Relaxed structures from a DFT study of these cases:
- trimethoxy(propyl)silane adsorbed on amorphous WO3 with 4.1 OH per nm² (a model of tungsten's native oxide)
- the reaction O-H* + Si(nPr)(OMe)3 → O-Si(nPr)(OMe)2* + MeOH (Si(nPr)(OMe)3 = trimethoxy(propyl)silane) on amorphous WO3 with 4.1 OH per nm² (a model of tungsten's native oxide)
- the reaction Si(nPr)(OMe)3 → Si(nPr)(OMe)2* + OMe* (Si(nPr)(OMe)3 = trimethoxy(propyl)silane) on amorphous WO3 with 4.1 OH per nm² (a model of tungsten's native oxide)

They can include metastable forms and reference structures, such as a clean host or a free molecule. Learned potentials proposed many of the starting structures, and made any amorphous part.

A slab (C6H22O78SiW24), relaxed in r2SCAN+rVV10 with the first 41 atoms held:
131
Lattice="13 0 0 -6.5 11.2583 0 0 0 35" pbc="T T F"
O 9.265 6.312 6
O 4.03 7.802 6.834
O 5.082 1.396 6.901
O 6.802 7.093 6.996
W 8.525 6.497 7.505
O 9.619 2.319 7.848
W 5.19 7.299 7.954
O -4.59 11.031 8.09
O 8.461 4.839 8.161
O -3.351 7.589 8.39
W 5.209 1.922 8.495
O -0.436 8.037 8.542
O 4.078 3.421 8.591
O 6.772 2.964 8.651
O 0 2.267 8.779
O 4.562 5.848 8.786
O 1.914 5.646 9.039
W 8.707 3.062 9.056
O 5.324 8.605 9.173
O 6.236 0.538 9.312
O -2.498 9.728 9.434
O 3.776 1.086 9.534
O 7.17 6.813 9.628
W -1.751 8.041 9.59
W 3.144 4.679 9.686
W -3.952 10.958 9.659
O -5.116 9.355 10.006
O -2.032 6.262 10.066
O 8.383 1.628 10.191
O 9.856 3.882 10.182
O 2.038 3.284 10.321
W 0.402 2.379 10.408
O 1.269 0.734 10.642
O -0.513 4.042 10.75
W 6.707 8.163 10.662
W 7.045 0.512 11.014
O 11.819 1.503 11.228
O 2.555 7.682 11.188
O 1.342 10.29 11.179
O 3.686 5.254 11.292
O -0.996 8.367 11.286
O 5.681 9.838 11.303
W -1.927 4.943 11.449
O 5.259 7.306 11.635
O 5.387 0.156 11.758
O -3.493 10.378 11.777
O 9.235 5.714 11.992
O 7.736 7.866 12.192
W 5.129 11.238 12.216
O -0.992 6.111 12.432
W 3.573 7.041 12.377
O 7.237 1.688 12.507
O 3.239 1.667 12.603
O 3.466 10.981 12.709
O 10.661 3.75 12.788
W 3.879 0.133 12.947
O 0.534 2.741 12.875
W -0.707 8.18 13.173
W 8.776 6.782 13.348
O -2.713 7.706 13.318
O 1.019 8.792 13.295
O 2.299 6.083 13.521
O 3.596 8.471 13.554
O -1.378 9.689 13.728
O 6.142 11.207 13.651
O 7.228 5.885 14.015
O 4.604 5.843 14.063
O 5.291 0.938 14.236
W 6.785 1.904 14.32
O 7.946 0.07 14.424
O 8.646 2.886 14.376
O 6.078 3.496 14.359
O 2.541 3.578 14.423
W 2.383 9.817 14.355
W 0.695 3.216 14.543
O -3.72 10.911 14.518
O 9.678 5.459 14.575
O 11.038 1.83 14.667
W 10.177 3.695 14.696
O -0.529 7.177 14.75
O -0.823 4.223 14.795
H -0.753 6.228 14.772
O 8.26 8.176 14.85
W 3.014 5.305 15.102
O 3.977 10.504 15.276
W 6.049 5.514 15.4
O 0.491 1.748 15.528
W -4.637 9.783 15.611
W 11.786 0.478 15.65
O 1.846 9.06 15.805
O 1.302 4.689 16.007
O 4.393 4.675 16.136
H 2.264 7.626 16.088
O 6.723 10.439 16.088
O 7.089 1.836 16.223
O 2.775 6.77 16.169
O 6.024 7.003 16.214
O 10.183 3.583 16.522
H 0.748 5.309 16.542
H 7.697 1.187 16.593
H 7.211 3.591 16.62
O 7.114 4.569 16.598
H -0.135 8.21 17.018
O -3.731 9.599 17.038
O 11.377 0.937 17.238
H 10.865 3.617 17.261
H -3.191 6.08 17.39
O -0.065 6.284 17.771
C 0.179 7.696 17.923
H 1.244 7.852 18.088
H 7.348 6.596 18.266
H 0.885 3.508 18.404
O -1.141 4.009 18.395
C -2.905 6.275 18.431
H -2.835 7.368 18.511
H -0.272 2.164 18.577
Si -1.22 5.623 18.751
H -0.372 8.096 18.779
C -0.054 3.189 18.861
H 8.789 4.714 19.146
C 7.731 6.586 19.287
C 9.005 5.76 19.384
H 7.92 7.622 19.58
H 0.017 3.26 19.947
H 6.946 6.189 19.934
H 1.261 5.899 20.059
O -0.819 5.89 20.304
H 9.376 5.776 20.414
C 0.495 6.006 20.833
H 0.606 6.986 21.301
H 0.648 5.236 21.591

A slab (C6H22O78SiW24), relaxed in r2SCAN+rVV10 with the first 41 atoms held:
131
Lattice="13 0 0 -6.5 11.2583 0 0 0 35" pbc="T T F"
O 9.265 6.312 6
O 4.03 7.802 6.834
O 5.082 1.396 6.901
O 6.802 7.093 6.996
W 8.525 6.497 7.505
O 9.619 2.319 7.848
W 5.19 7.299 7.954
O -4.59 11.031 8.09
O 8.461 4.839 8.161
O -3.351 7.589 8.39
W 5.209 1.922 8.495
O -0.436 8.037 8.542
O 4.078 3.421 8.591
O 6.772 2.964 8.651
O 0 2.267 8.779
O 4.562 5.848 8.786
O 1.914 5.646 9.039
W 8.707 3.062 9.056
O 5.324 8.605 9.173
O 6.236 0.538 9.312
O -2.498 9.728 9.434
O 3.776 1.086 9.534
O 7.17 6.813 9.628
W -1.751 8.041 9.59
W 3.144 4.679 9.686
W -3.952 10.958 9.659
O -5.116 9.355 10.006
O -2.032 6.262 10.066
O 8.383 1.628 10.191
O 9.856 3.882 10.182
O 2.038 3.284 10.321
W 0.402 2.379 10.408
O 1.269 0.734 10.642
O -0.513 4.042 10.75
W 6.707 8.163 10.662
W 7.045 0.512 11.014
O 11.819 1.503 11.228
O 2.555 7.682 11.188
O 1.342 10.29 11.179
O 3.686 5.254 11.292
O -0.996 8.367 11.286
O 5.687 9.844 11.299
W -1.919 4.949 11.443
O 5.269 7.311 11.645
O 5.384 0.172 11.746
O -3.501 10.393 11.779
O 9.238 5.723 12.02
O 7.753 7.876 12.192
W 5.137 11.235 12.226
O -1.005 6.115 12.449
W 3.571 7.038 12.375
O 7.245 1.688 12.503
O 3.269 1.697 12.565
O 3.48 10.964 12.708
O 0.574 2.698 12.82
O 10.65 3.727 12.76
W 3.881 0.157 12.933
W -0.716 8.168 13.211
O 1.013 8.748 13.318
W 8.75 6.798 13.352
O -2.719 7.682 13.422
O 2.317 6.048 13.482
O 3.578 8.452 13.579
O -1.404 9.704 13.657
O 6.141 11.151 13.676
O 4.634 5.832 14.073
O 7.253 5.888 14.068
O 5.307 0.942 14.231
W 6.81 1.9 14.316
O 8.669 2.871 14.349
O 7.945 0.044 14.419
O 6.104 3.492 14.376
O 2.581 3.552 14.375
W 2.363 9.778 14.404
W 0.721 3.176 14.492
O -3.739 10.968 14.505
O 11.027 1.771 14.606
O 9.684 5.425 14.611
W 10.2 3.703 14.661
O -0.808 4.127 14.733
O 8.185 8.247 14.811
O -0.544 7.311 14.852
W 3.028 5.263 15.067
O 3.954 10.479 15.328
W 6.047 5.49 15.439
O 0.501 1.708 15.467
H -1.205 6.945 15.483
W 11.762 0.473 15.635
W -4.679 9.844 15.582
O 1.78 9.051 15.844
O 1.318 4.638 15.953
O 4.388 4.658 16.15
O 2.762 6.749 16.098
H 2.123 7.502 16.127
O 6.688 10.46 16.14
O 7.122 1.819 16.22
O 6.036 6.967 16.274
O 10.265 3.486 16.514
H 0.779 5.262 16.499
H 7.655 1.11 16.594
H 7.2 3.545 16.634
O 7.099 4.523 16.632
H -3.935 6.971 16.558
H 10.65 2.717 16.988
O -3.756 9.613 16.992
O -1.98 6.587 17.1
H -1.174 9.399 17.111
O 11.351 1.085 17.19
C -3.396 6.515 17.381
H 9.306 5.475 17.479
H 5.684 0.488 17.816
O 0.449 6.315 17.842
H 0.391 9.525 17.875
C -0.683 9.586 18.071
H -3.643 7.061 18.294
H 2.263 5.538 18.427
Si -1.027 6.781 18.427
C -1.055 10.981 18.557
H -0.777 3.995 18.814
C 1.551 6.288 18.765
H 2.046 7.261 18.784
H -2.127 11.04 18.753
C -1.086 8.502 19.08
H 10.492 4.051 19.213
H -2.123 8.674 19.399
C -1.514 4.371 19.532
H -0.531 11.228 19.485
O -1.468 5.79 19.642
H 1.206 6.03 19.77
H -0.487 8.581 19.994
H -1.3 3.945 20.512

A slab (C6H22O78SiW24), relaxed in r2SCAN+rVV10 with the first 41 atoms held:
131
Lattice="13 0 0 -6.5 11.2583 0 0 0 35" pbc="T T F"
O 9.265 6.312 6
O 4.03 7.802 6.834
O 5.082 1.396 6.901
O 6.802 7.093 6.996
W 8.525 6.497 7.505
O 9.619 2.319 7.848
W 5.19 7.299 7.954
O -4.59 11.031 8.09
O 8.461 4.839 8.161
O -3.351 7.589 8.39
W 5.209 1.922 8.495
O -0.436 8.037 8.542
O 4.078 3.421 8.591
O 6.772 2.964 8.651
O 0 2.267 8.779
O 4.562 5.848 8.786
O 1.914 5.646 9.039
W 8.707 3.062 9.056
O 5.324 8.605 9.173
O 6.236 0.538 9.312
O -2.498 9.728 9.434
O 3.776 1.086 9.534
O 7.17 6.813 9.628
W -1.751 8.041 9.59
W 3.144 4.679 9.686
W -3.952 10.958 9.659
O -5.116 9.355 10.006
O -2.032 6.262 10.066
O 8.383 1.628 10.191
O 9.856 3.882 10.182
O 2.038 3.284 10.321
W 0.402 2.379 10.408
O 1.269 0.734 10.642
O -0.513 4.042 10.75
W 6.707 8.163 10.662
W 7.045 0.512 11.014
O 11.819 1.503 11.228
O 2.555 7.682 11.188
O 1.342 10.29 11.179
O 3.686 5.254 11.292
O -0.996 8.367 11.286
O 5.692 9.833 11.323
W -1.933 4.934 11.456
O 5.287 7.29 11.647
O 5.373 0.183 11.737
O -3.502 10.409 11.777
O 9.241 5.729 12.04
O 7.759 7.882 12.192
W 5.135 11.237 12.231
O -1.004 6.11 12.442
W 3.581 7.04 12.367
O 7.25 1.665 12.509
O 3.251 1.703 12.637
O 3.483 10.966 12.725
O 10.637 3.743 12.786
W 3.883 0.157 12.947
O 0.629 2.846 12.871
W -0.719 8.162 13.174
W 8.733 6.802 13.371
O -2.714 7.672 13.449
O 0.994 8.671 13.37
O 2.409 6.012 13.465
O 3.586 8.457 13.575
O -1.393 9.692 13.649
O 6.136 11.215 13.679
O 4.654 5.845 14.142
O 7.246 5.869 14.057
O 5.326 0.906 14.216
W 6.816 1.889 14.327
O 8.624 2.883 14.325
O 7.956 0.001 14.434
O 6.076 3.464 14.397
W 0.721 3.27 14.548
W 2.428 9.774 14.455
O -3.716 10.926 14.52
O 10.941 1.759 14.668
O 2.599 3.506 14.731
W 10.148 3.705 14.714
O 9.675 5.448 14.661
O -0.926 4.05 14.823
O -0.573 7.167 14.839
O 8.176 8.223 14.823
W 3.09 5.305 15.14
H -1.398 6.713 15.073
H 0.461 5.893 15.16
O 3.986 10.459 15.346
O 1.076 5.133 15.35
O 0.428 1.786 15.508
W 6.103 5.468 15.501
W -4.661 9.814 15.609
W 11.775 0.513 15.673
O 1.827 9.001 15.87
H 4.203 2.15 16.056
O 6.721 10.495 16.142
O 7.118 1.782 16.222
O 4.466 4.676 16.212
O 2.869 6.743 16.242
H 2.3 7.563 16.221
O 6.114 6.952 16.321
H 7.556 1.026 16.625
O 10.122 3.477 16.56
O 7.192 4.497 16.639
H 7.278 3.519 16.676
H 2.786 1.407 16.802
C 3.849 1.631 16.945
O -3.733 9.572 17.009
H 4.394 0.692 17.058
H 10.508 2.736 17.067
O 11.331 1.068 17.232
O 2.024 4.08 17.731
H 0.886 5.801 17.728
H -0.022 4.302 18.031
O 4.07 2.437 18.089
H 0.741 1.399 18.232
C 0.913 4.835 18.229
H 4.099 5.984 18.633
H 2.037 0.366 18.805
Si 2.933 3.28 18.884
H 5.465 4.899 18.981
C 1.232 1.029 19.139
H 1.001 5.014 19.304
C 4.563 5.354 19.398
H 6.328 10.647 19.373
C 1.831 2.209 19.918
O 3.66 4.353 19.86
C 0.226 0.225 19.951
H 12.384 0.85 20.256
H 1.024 2.815 20.347
H 4.837 5.974 20.251
H 2.409 1.839 20.772
H -5.811 11.081 20.855

A slab (C6H22O78SiW24), relaxed in r2SCAN+rVV10 with the first 41 atoms held:
131
Lattice="13 0 0 -6.5 11.2583 0 0 0 35" pbc="T T F"
O 9.265 6.312 6
O 4.03 7.802 6.834
O 5.082 1.396 6.901
O 6.802 7.093 6.996
W 8.525 6.497 7.505
O 9.619 2.319 7.848
W 5.19 7.299 7.954
O -4.59 11.031 8.09
O 8.461 4.839 8.161
O -3.351 7.589 8.39
W 5.209 1.922 8.495
O -0.436 8.037 8.542
O 4.078 3.421 8.591
O 6.772 2.964 8.651
O 0 2.267 8.779
O 4.562 5.848 8.786
O 1.914 5.646 9.039
W 8.707 3.062 9.056
O 5.324 8.605 9.173
O 6.236 0.538 9.312
O -2.498 9.728 9.434
O 3.776 1.086 9.534
O 7.17 6.813 9.628
W -1.751 8.041 9.59
W 3.144 4.679 9.686
W -3.952 10.958 9.659
O -5.116 9.355 10.006
O -2.032 6.262 10.066
O 8.383 1.628 10.191
O 9.856 3.882 10.182
O 2.038 3.284 10.321
W 0.402 2.379 10.408
O 1.269 0.734 10.642
O -0.513 4.042 10.75
W 6.707 8.163 10.662
W 7.045 0.512 11.014
O 11.819 1.503 11.228
O 2.555 7.682 11.188
O 1.342 10.29 11.179
O 3.686 5.254 11.292
O -0.996 8.367 11.286
O 5.677 9.835 11.307
W -1.931 4.938 11.448
O 5.256 7.307 11.639
O 5.39 0.155 11.76
O -3.49 10.378 11.781
O 9.229 5.716 11.985
O 7.733 7.864 12.192
W 5.118 11.236 12.215
O -0.994 6.108 12.423
W 3.572 7.046 12.38
O 7.251 1.678 12.516
O 3.247 1.667 12.599
O 3.46 10.983 12.715
O 0.566 2.737 12.836
O 10.645 3.752 12.792
W 3.884 0.134 12.949
W -0.701 8.184 13.166
W 8.781 6.782 13.346
O -2.708 7.705 13.315
O 1.02 8.801 13.298
O 2.308 6.069 13.516
O 3.582 8.468 13.572
O -1.379 9.683 13.74
O 6.118 11.208 13.661
O 7.24 5.889 14.037
O 4.614 5.852 14.081
O 5.299 0.941 14.232
W 6.794 1.904 14.327
O 8.655 2.892 14.407
O 6.091 3.496 14.368
O 2.571 3.563 14.425
W 2.373 9.802 14.401
O 7.949 0.064 14.452
W 0.72 3.202 14.509
O -3.716 10.923 14.524
O 9.693 5.469 14.564
O 11.019 1.831 14.709
W 10.19 3.705 14.712
H -0.72 6.192 14.687
O -0.493 7.14 14.713
O -0.807 4.198 14.755
O 8.264 8.187 14.841
W 3.023 5.299 15.1
O 3.966 10.497 15.314
W 6.059 5.517 15.42
O 0.501 1.729 15.479
W -4.629 9.787 15.611
W 11.787 0.474 15.663
O 1.791 9.039 15.829
O 1.285 4.68 15.956
O 4.395 4.675 16.147
O 6.73 10.436 16.09
O 7.071 1.827 16.236
O 2.758 6.749 16.18
O 6.038 7.001 16.241
H 2.193 7.569 16.152
O 10.208 3.676 16.536
H 0.67 5.27 16.453
H 7.614 1.124 16.608
H 7.199 3.581 16.632
O 7.11 4.559 16.62
H -2.208 6.454 16.959
H -1.002 7.759 17.012
O -3.718 9.59 17.036
O 11.437 0.944 17.262
H 10.737 3.782 17.388
H 3.111 2.643 17.508
C -1.408 6.907 17.548
O -0.34 5.955 17.748
H 0.634 2.545 17.79
H 2.603 1.037 18.05
C 2.656 2.091 18.335
H 2.015 4.679 18.495
H -1.807 7.243 18.506
C 1.278 2.646 18.666
O -1.598 3.951 18.775
C 1.322 4.113 19.128
Si -0.313 4.969 19.065
H 3.331 2.171 19.191
H 0.809 2.035 19.443
H 11.268 2.003 19.458
H 9.831 3.021 19.72
C 10.921 2.997 19.735
H 1.725 4.183 20.143
H -2.684 5.834 20.402
O -0.595 5.733 20.47
H -1.729 3.256 20.736
H -1.845 7.304 20.945
C -1.833 6.213 20.975
H -1.934 5.889 22.012

A slab (C6H22O78SiW24), relaxed in r2SCAN+rVV10 with the first 41 atoms held:
131
Lattice="13 0 0 -6.5 11.2583 0 0 0 35" pbc="T T F"
O 9.265 6.312 6
O 4.03 7.802 6.834
O 5.082 1.396 6.901
O 6.802 7.093 6.996
W 8.525 6.497 7.505
O 9.619 2.319 7.848
W 5.19 7.299 7.954
O -4.59 11.031 8.09
O 8.461 4.839 8.161
O -3.351 7.589 8.39
W 5.209 1.922 8.495
O -0.436 8.037 8.542
O 4.078 3.421 8.591
O 6.772 2.964 8.651
O 0 2.267 8.779
O 4.562 5.848 8.786
O 1.914 5.646 9.039
W 8.707 3.062 9.056
O 5.324 8.605 9.173
O 6.236 0.538 9.312
O -2.498 9.728 9.434
O 3.776 1.086 9.534
O 7.17 6.813 9.628
W -1.751 8.041 9.59
W 3.144 4.679 9.686
W -3.952 10.958 9.659
O -5.116 9.355 10.006
O -2.032 6.262 10.066
O 8.383 1.628 10.191
O 9.856 3.882 10.182
O 2.038 3.284 10.321
W 0.402 2.379 10.408
O 1.269 0.734 10.642
O -0.513 4.042 10.75
W 6.707 8.163 10.662
W 7.045 0.512 11.014
O 11.819 1.503 11.228
O 2.555 7.682 11.188
O 1.342 10.29 11.179
O 3.686 5.254 11.292
O -0.996 8.367 11.286
O 5.673 9.827 11.293
W -1.93 4.936 11.469
O 5.291 7.287 11.643
O 5.372 0.192 11.74
O -3.502 10.418 11.776
O 9.251 5.715 12.066
O 7.762 7.869 12.189
W 5.108 11.221 12.212
O -1.001 6.123 12.44
W 3.588 7.043 12.359
O 7.242 1.686 12.498
O 3.231 1.707 12.662
O 3.455 10.948 12.697
O 10.7 3.763 12.836
W 3.874 0.16 12.958
O 0.626 2.988 13.046
W -0.734 8.162 13.171
O 2.417 5.987 13.438
W 8.727 6.803 13.387
O 0.986 8.656 13.357
O -2.717 7.671 13.459
O 3.571 8.44 13.576
O -1.394 9.698 13.644
O 6.094 11.149 13.661
O 4.67 5.852 14.135
O 7.25 5.873 14.08
O 5.328 0.913 14.209
W 6.814 1.902 14.315
O 8.607 2.91 14.291
O 7.944 0.005 14.417
O 6.059 3.469 14.422
W 2.392 9.762 14.446
O -3.708 10.921 14.53
O 10.896 1.731 14.666
W 0.711 3.262 14.747
W 10.137 3.695 14.744
O 9.682 5.444 14.689
O -0.585 7.175 14.845
O 8.173 8.251 14.809
O 2.604 3.514 14.895
O -0.952 4.008 15.034
W 3.09 5.337 15.113
H 0.462 5.962 15.15
H -1.409 6.722 15.082
O 3.952 10.417 15.322
O 0.382 1.628 15.431
O 1.084 5.207 15.351
W 6.094 5.478 15.526
W -4.673 9.827 15.633
W 11.744 0.476 15.655
O 1.774 8.999 15.858
H 4.086 2.036 16.023
O 7.138 1.781 16.214
O 4.451 4.723 16.241
O 2.892 6.764 16.243
H 2.283 7.551 16.216
O 6.67 10.428 16.152
O 6.128 6.965 16.335
H 7.663 1.052 16.56
O 10 3.405 16.584
H 7.334 3.535 16.647
O 7.2 4.508 16.65
H 4.472 0.515 16.863
C 4.003 1.494 16.962
O -3.752 9.519 17.023
H 10.437 2.671 17.063
O 11.273 1.02 17.216
O 2.622 1.29 17.278
O 0.932 3.373 17.334
H -0.565 4.778 17.503
H 4.507 2.067 17.742
C 0.359 4.51 18.014
H 1.057 5.346 17.99
Si 1.744 2.243 18.26
H 0.232 0.373 18.571
H 0.138 4.262 19.052
C 0.649 1.127 19.244
O 2.685 3.181 19.212
H -1.132 2.335 19.401
H 1.32 0.567 19.911
H 11.242 0.03 20.104
C -0.475 1.766 20.064
H 3.949 1.77 20.096
C 3.403 2.688 20.334
H 4.12 3.451 20.636
C 11.698 0.728 20.81
H -0.056 2.486 20.777
H 2.728 2.486 21.17
H 10.899 1.191 21.392
H 12.322 0.149 21.494

A slab (C6H22O78SiW24), relaxed in r2SCAN+rVV10 with the first 41 atoms held:
131
Lattice="13 0 0 -6.5 11.2583 0 0 0 35" pbc="T T F"
O 9.265 6.312 6
O 4.03 7.802 6.834
O 5.082 1.396 6.901
O 6.802 7.093 6.996
W 8.525 6.497 7.505
O 9.619 2.319 7.848
W 5.19 7.299 7.954
O -4.59 11.031 8.09
O 8.461 4.839 8.161
O -3.351 7.589 8.39
W 5.209 1.922 8.495
O -0.436 8.037 8.542
O 4.078 3.421 8.591
O 6.772 2.964 8.651
O 0 2.267 8.779
O 4.562 5.848 8.786
O 1.914 5.646 9.039
W 8.707 3.062 9.056
O 5.324 8.605 9.173
O 6.236 0.538 9.312
O -2.498 9.728 9.434
O 3.776 1.086 9.534
O 7.17 6.813 9.628
W -1.751 8.041 9.59
W 3.144 4.679 9.686
W -3.952 10.958 9.659
O -5.116 9.355 10.006
O -2.032 6.262 10.066
O 8.383 1.628 10.191
O 9.856 3.882 10.182
O 2.038 3.284 10.321
W 0.402 2.379 10.408
O 1.269 0.734 10.642
O -0.513 4.042 10.75
W 6.707 8.163 10.662
W 7.045 0.512 11.014
O 11.819 1.503 11.228
O 2.555 7.682 11.188
O 1.342 10.29 11.179
O 3.686 5.254 11.292
O -0.996 8.367 11.286
O 5.706 9.832 11.325
W -1.933 4.932 11.452
O 5.373 0.181 11.741
O 5.284 7.298 11.651
O -3.505 10.406 11.777
O 9.239 5.726 12.039
O 7.761 7.886 12.195
W 5.144 11.237 12.233
O -1.008 6.108 12.439
W 3.576 7.046 12.376
O 7.239 1.668 12.508
O 3.252 1.707 12.616
O 3.496 10.967 12.707
O 10.637 3.736 12.78
W 3.879 0.162 12.941
O 0.634 2.831 12.87
W -0.734 8.162 13.174
O 2.419 5.968 13.444
W 8.732 6.803 13.365
O -2.716 7.677 13.438
O 0.982 8.663 13.398
O 3.558 8.435 13.605
O -1.398 9.697 13.653
O 6.137 11.216 13.693
O 7.248 5.876 14.051
O 5.301 0.92 14.237
O 4.667 5.863 14.151
W 6.81 1.873 14.328
O 8.629 2.876 14.327
O 7.952 0.014 14.424
O 6.108 3.466 14.389
W 0.72 3.265 14.546
W 2.381 9.75 14.499
O -3.733 10.942 14.511
O 10.944 1.757 14.669
O 2.612 3.483 14.745
W 10.15 3.699 14.703
O 9.685 5.446 14.658
O -0.919 4.054 14.81
O -0.593 7.145 14.825
O 8.192 8.221 14.836
H -1.404 6.645 15.009
W 3.112 5.275 15.118
H 0.49 5.887 15.142
O 1.087 5.121 15.359
O 3.979 10.451 15.353
O 0.431 1.796 15.523
W 6.124 5.454 15.506
W -4.659 9.822 15.605
W 11.761 0.492 15.664
O 1.771 9.071 15.926
O 6.722 10.492 16.143
O 7.127 1.782 16.23
O 4.521 4.617 16.178
O 2.861 6.703 16.22
O 6.123 6.926 16.35
H 7.611 1.031 16.591
H 7.361 3.519 16.631
O 10.138 3.476 16.558
O 7.247 4.495 16.628
H 3.13 2.313 16.876
H 2.157 6.753 16.935
H 10.516 2.705 17.029
O -3.722 9.612 17.007
O 11.329 1.057 17.23
H -0.729 5.893 17.428
H -0.274 7.612 17.503
O 2.236 4.019 17.58
C 2.952 2.801 17.834
C -0.207 6.655 18.015
H -0.176 3.074 18.05
O 1.186 6.328 18.142
H 3.916 3.01 18.303
H 4.617 5.521 18.441
H 2.362 2.14 18.474
Si 1.737 4.942 18.863
H 3.902 7.048 18.887
H -1.403 3.896 19.044
H -0.665 6.726 19.002
C -0.45 3.363 19.069
C 4.272 6.104 19.299
H -0.562 2.458 19.666
O 0.549 4.186 19.667
H 6.249 6.898 19.694
C 3.124 5.359 19.998
C 5.449 6.38 20.224
H 3.498 4.434 20.452
H 5.858 5.448 20.622
H 2.729 5.956 20.828
H 5.146 6.998 21.073

A slab (C6H22O78SiW24), relaxed in r2SCAN+rVV10 with the first 41 atoms held:
131
Lattice="13 0 0 -6.5 11.2583 0 0 0 35" pbc="T T F"
O 9.265 6.312 6
O 4.03 7.802 6.834
O 5.083 1.396 6.901
O 6.802 7.093 6.996
W 8.525 6.497 7.505
O 9.619 2.319 7.848
W 5.19 7.299 7.954
O -4.59 11.031 8.09
O 8.461 4.839 8.161
O -3.351 7.589 8.39
W 5.209 1.922 8.495
O -0.436 8.037 8.541
O 4.078 3.421 8.591
O 6.772 2.964 8.651
O 0 2.267 8.779
O 4.562 5.848 8.786
O 1.914 5.646 9.039
W 8.707 3.062 9.056
O 5.324 8.605 9.173
O 6.236 0.538 9.312
O -2.498 9.727 9.434
O 3.776 1.086 9.534
O 7.17 6.813 9.628
W -1.751 8.041 9.59
W 3.143 4.679 9.686
W -3.952 10.958 9.659
O -5.116 9.355 10.006
O -2.032 6.262 10.066
O 8.383 1.628 10.191
O 9.856 3.882 10.182
O 2.038 3.284 10.321
W 0.402 2.379 10.408
O 1.269 0.734 10.642
W 6.707 8.163 10.662
O -0.513 4.042 10.75
W 7.045 0.512 11.014
O 11.819 1.503 11.228
O 2.555 7.682 11.188
O 1.342 10.29 11.179
O 3.686 5.254 11.291
O -0.996 8.367 11.286
O 5.679 9.818 11.316
W -1.94 4.941 11.459
O 5.288 7.278 11.633
O -3.477 10.365 11.733
O 5.377 0.206 11.76
O 9.288 5.782 12.062
O 7.762 7.915 12.204
W 5.113 11.231 12.206
O -0.981 6.102 12.437
W 3.589 7.041 12.36
O 7.286 1.646 12.522
O 3.465 10.967 12.721
O 3.18 1.587 12.753
O 0.66 2.835 12.844
O 10.618 3.739 12.792
W 3.873 0.05 12.973
W -0.669 8.142 13.163
W 8.767 6.889 13.388
O -2.656 7.722 13.421
O 1.055 8.631 13.355
O 2.385 6.005 13.473
O 3.623 8.447 13.559
O -1.267 9.707 13.648
O 6.113 11.251 13.648
O 7.291 5.9 14.037
O 4.671 5.854 14.087
O 5.308 0.936 14.274
W 6.785 1.916 14.327
O 6.077 3.513 14.265
O 8.625 2.899 14.418
W 2.424 9.764 14.441
O 1.427 11.216 14.433
W 0.749 3.235 14.529
O -3.67 10.627 14.455
O 10.94 1.77 14.732
O 2.629 3.495 14.722
W 10.166 3.725 14.718
O 9.726 5.475 14.659
O -0.877 4.048 14.775
O -0.552 7.151 14.831
O -4.704 8.251 14.844
H -1.35 6.62 14.98
W 3.111 5.307 15.095
O 3.994 10.452 15.329
W 6.123 5.467 15.43
H 0.51 5.78 15.419
O 0.473 1.743 15.469
O 1.133 5.028 15.546
W 11.802 0.478 15.633
O 1.858 8.961 15.859
W -4.552 9.78 15.854
O 6.751 10.35 16.003
O 7.065 1.837 16.218
O 4.481 4.664 16.165
O 2.908 6.724 16.225
H 2.354 7.561 16.191
H -0.946 9.948 16.171
O 6.132 6.936 16.281
H 7.26 3.487 16.573
O 10.218 3.564 16.581
O 7.202 4.479 16.567
H 9.017 6.713 16.567
H 6.421 1.304 16.759
O -3.759 11.096 16.95
H 10.561 2.806 17.084
O 11.488 0.964 17.244
H 3.753 2.776 17.186
C -0.705 10.215 17.204
O -4.134 8.652 17.284
H 0.376 10.208 17.324
O 5.324 0.288 17.484
C -4.008 7.258 17.51
H -1.151 9.498 17.895
Si 3.782 0.523 18.015
C 3.381 2.317 18.108
H 2.287 2.387 18.052
H 8.136 6.918 18.093
H -3.084 7.082 18.063
H 5.858 3.549 18.517
C 3.908 3.082 19.328
H 3.54 4.112 19.286
C 5.428 3.095 19.412
O -2.816 10.98 19.43
H 5.832 2.084 19.505
H -4.672 10.046 19.499
C -4.057 10.735 20.083
H 1.885 0.406 20.242
H 3.494 2.644 20.242
H 5.772 3.67 20.273
H -3.842 10.289 21.053
